Relaxed surfaces of GeLi2O6H6 (P-3)

Miller indices refer to the conventional cell with roughly a = 5.2 Å, c = 4.5 Å. A slab's termination, or an adsorbate's site, needn't be the most stable one. Unless it was free, the lattice is the bulk crystal's, which may come from another functional.

A (0001) slab (3 Ge, 18 H, 6 Li and 18 O atoms), relaxed in r2SCAN+rVV10:
45
Lattice="5.2231 0 0 -2.6115 4.5233 0 0 0 26.6652" pbc="T T F"
H -0.097 1.525 7.05
H 1.34 3.677 7.05
H -1.243 3.845 7.05
O -0.725 1.388 7.765
O 1.772 3.201 7.765
O -1.047 4.457 7.765
Li 2.612 1.508 8.448
Ge 0 0 8.839
Li 0 3.016 9.029
O 3.629 0.046 9.848
O 0.837 1.358 9.848
O 3.369 3.119 9.848
H 3.714 0.665 10.589
H 1.331 0.974 10.589
H 2.79 2.884 10.589
H -0.177 1.605 11.547
H 1.31 3.567 11.547
H -1.133 3.874 11.547
O -0.758 1.396 12.295
O 1.782 3.169 12.295
O -1.024 4.481 12.295
Li 2.612 1.508 13.104
Ge 0 0 13.333
Li 0 3.016 13.561
O 3.636 0.042 14.37
O 0.83 1.354 14.37
O 3.369 3.128 14.37
H 3.745 0.649 15.119
H 1.301 0.956 15.119
H 2.789 2.918 15.119
H -0.179 1.639 16.076
H 1.281 3.549 16.076
H -1.102 3.858 16.076
O -0.758 1.404 16.817
O 1.775 3.165 16.817
O -1.017 4.478 16.817
Li 2.612 1.508 17.636
Ge 0 0 17.827
Li 0 3.016 18.217
O 3.658 0.066 18.9
O 0.84 1.322 18.9
O 3.336 3.135 18.9
H 3.855 0.679 19.615
H 1.272 0.846 19.615
H 2.708 2.999 19.615

A (10-10) slab (3 Ge, 18 H, 6 Li and 18 O atoms), relaxed in r2SCAN+rVV10:
45
Lattice="4.5176 0 0 0 5.2231 0 0 0 26.3271" pbc="T T F"
H 3.552 3.057 6.465
O 0.84 1.725 7.196
H 1.797 1.732 7.315
O 3.432 3.544 7.286
Li 4.439 0.022 7.472
H 1.869 3.989 7.95
Ge 4.507 2.633 8.605
O 1.127 4.15 8.576
O 3.445 1.083 8.656
H 2.6 1.174 9.124
H 2.713 3.909 9.594
O 1.032 1.836 9.987
O 3.518 3.506 9.962
Li 0.221 0.012 10.178
H 1.762 2.418 10.244
H 2.753 0.196 11.519
Li 4.275 2.624 11.636
O 3.486 0.776 11.773
O 1.031 4.389 11.806
H 1.795 3.937 12.199
H 1.795 1.478 12.524
O 1.044 1.581 13.13
Ge 0 0 13.164
O 3.474 3.642 13.197
H 2.723 3.745 13.803
H 2.723 1.286 14.128
O 3.487 0.834 14.521
O 1.031 4.447 14.554
Li 0.242 2.599 14.691
H 1.765 5.027 14.808
H 2.756 2.805 16.083
Li 4.297 5.211 16.149
O 3.486 3.387 16.34
O 0.999 1.717 16.365
H 1.805 1.314 16.733
H 1.918 4.049 17.203
Ge 0.011 2.59 17.722
O 1.073 4.14 17.672
O 3.391 1.073 17.752
H 2.648 1.234 18.377
Li 0.078 5.201 18.855
O 1.086 1.679 19.041
H 2.721 3.491 19.012
O 3.678 3.498 19.131
H 0.966 2.166 19.863

A (10-12) slab (6 Ge, 36 H, 12 Li and 36 O atoms), relaxed in r2SCAN+rVV10:
90
Lattice="5.2231 0 0 0 10.1119 0 0 0 28.7969" pbc="T T F"
H 2.347 9.372 7.296
O 1.728 8.86 7.818
H 3.934 6.769 7.943
H 1.405 6.547 8.111
O 4.135 7.589 8.399
Li 0.012 9.083 8.638
O 1.726 6.499 9.016
H 5.055 4.583 9.084
Ge 2.596 8.158 9.344
O 3.535 9.792 9.569
O 4.469 4.813 9.809
H 4.071 2.303 10.146
H 1.397 2.656 10.054
Li 5.21 6.784 10.204
Li 2.589 5.228 10.337
O 1.029 8.65 10.305
O 1.543 3.52 10.45
H 3.973 9.782 10.436
H 1.162 9.502 10.765
O 3.384 7.354 10.87
H 2.511 0.701 11.091
O 4.367 2.366 11.059
Ge 5.199 4.037 11.378
H 2.803 7.428 11.641
O 0.819 5.71 11.677
O 1.862 0.749 11.808
H 4.084 8.752 12.032
Li 2.6 2.811 12.224
H 1.312 8.416 12.233
O 3.613 4.547 12.266
Li 0.005 1.238 12.482
H 1.336 5.685 12.495
O 4.201 9.606 12.48
H 3.721 5.419 12.678
O 0.742 3.255 12.922
H 5.047 6.687 13.093
O 1.788 8.418 13.078
Ge 2.614 10.095 13.386
O 3.424 1.671 13.699
H 0.177 3.408 13.697
O 4.463 6.829 13.855
H 1.482 4.683 14.113
O 1.018 0.49 14.273
H 3.905 4.4 14.271
Li 5.22 8.856 14.26
H 3.93 1.645 14.526
O 1.593 5.555 14.524
Li 2.615 7.3 14.536
H 1.13 1.361 14.684
O 3.372 9.328 14.942
H 2.435 2.637 15.1
O 4.41 4.374 15.098
Ge 5.221 6.062 15.411
O 0.824 7.739 15.719
H 2.788 9.469 15.704
O 1.87 2.79 15.875
H 4.114 0.626 16.119
H 1.275 0.36 16.302
Li 2.606 4.807 16.315
O 3.633 6.55 16.317
O 4.222 1.498 16.531
Li 0.012 3.234 16.573
H 1.3 7.74 16.564
H 3.75 7.404 16.765
O 0.75 5.296 16.989
O 1.793 0.335 17.12
H 5.032 8.728 17.155
Ge 2.636 2.008 17.419
O 3.468 3.679 17.738
H 0.1 5.344 17.706
O 4.451 8.802 17.927
H 1.449 6.655 18.032
O 1.069 2.524 18.347
H 3.862 6.375 18.361
Li 0.022 0.817 18.46
O 1.582 7.506 18.492
Li 2.625 9.372 18.593
H 1.214 3.388 18.742
H 3.764 3.742 18.651
O 3.366 1.231 18.988
O 4.3 6.365 19.227
Ge 0.016 7.999 19.453
H 2.779 1.462 19.713
O 0.885 9.657 19.781
Li 2.599 7.074 20.159
O 3.7 8.568 20.398
H 1.207 9.609 20.686
H 3.9 9.388 20.854
O 0.883 7.297 20.978
H 0.264 6.785 21.501

A (02-21) slab (6 Ge, 36 H, 12 Li and 36 O atoms), relaxed in r2SCAN+rVV10:
90
Lattice="5.2231 0 0 -2.6115 10.1043 0 0 0 27.5228" pbc="T T F"
H 1.04 2.862 6.963
O 0.791 3.789 7.024
H -0.491 5.881 7.208
H 3.795 2.423 7.448
Li 2.521 4.579 7.673
O -1.018 5.535 7.934
O 3.594 3 8.189
Ge -0.087 4.029 8.682
H 0.926 7.04 8.799
O 0.823 7.971 9.041
O 1.437 5.028 9.131
H -1.438 6.686 9.255
H 0.157 1.748 9.392
O 0.734 2.515 9.446
H -0.494 10.082 9.35
Li 2.526 8.653 9.72
Li 2.579 3.014 9.983
H 1.373 5.495 9.98
O -1.039 9.636 10.006
O -1.601 7.08 10.14
O -0.955 4.324 10.324
H 3.872 5.212 10.35
Ge -0.092 8.097 10.674
H 3.677 0.78 11.01
O 3.494 1.728 11.117
O 1.44 9.063 11.211
H 1.213 0.694 11.359
H 0.143 5.79 11.388
O 0.736 6.554 11.433
Li -0.024 2.851 11.502
O 1.816 3.56 11.983
H 2.41 4.323 12.029
Li 2.57 7.126 11.983
H 1.379 9.422 12.111
O 1.081 1.074 12.254
O -0.961 8.356 12.336
H -1.293 9.27 12.381
Ge 2.626 2.021 12.76
H 3.879 4.868 13.096
O 3.445 5.737 13.086
O 4.198 2.94 13.272
H 1.136 4.706 13.383
Li -0.04 6.944 13.528
H 0.161 9.84 13.534
O 3.404 0.467 13.565
Li 0.04 1.125 13.995
O 1.819 7.602 13.958
H 2.45 8.333 13.989
H 4.087 3.364 14.14
O 1.025 5.13 14.251
O 1.778 2.333 14.437
H 1.344 3.201 14.427
Ge 2.597 6.049 14.763
H -1.318 8.904 15.141
O -1.65 9.818 15.186
O -1.081 6.995 15.269
H 1.233 8.752 15.411
Li 2.653 0.943 15.539
H 2.813 3.746 15.494
O 3.407 4.51 15.54
Li 0.024 5.219 16.021
O 4.488 1.516 16.09
H -0.143 2.279 16.135
H -1.213 7.375 16.164
O 1.172 9.111 16.312
O 1.729 6.341 16.406
H 1.546 7.289 16.512
Ge -2.52 10.076 16.849
H 1.351 2.857 17.173
O 0.955 3.745 17.199
O 1.601 0.989 17.382
H 3.85 2.574 17.543
Li 2.644 5.055 17.539
O -1.573 8.537 17.517
Li 0.086 9.521 17.803
O -0.734 5.554 18.077
H -0.157 6.321 18.131
H 3.106 8.092 18.172
H 1.438 1.383 18.268
O 3.786 3.042 18.392
O 4.4 0.098 18.481
H 4.297 1.029 18.724
Ge 0.087 4.04 18.841
O 1.629 5.07 19.334
O 1.018 2.534 19.589
Li 2.702 3.491 19.85
H 1.428 5.646 20.075
H 0.491 2.188 20.315
O -0.791 4.28 20.499
H -1.04 5.207 20.56
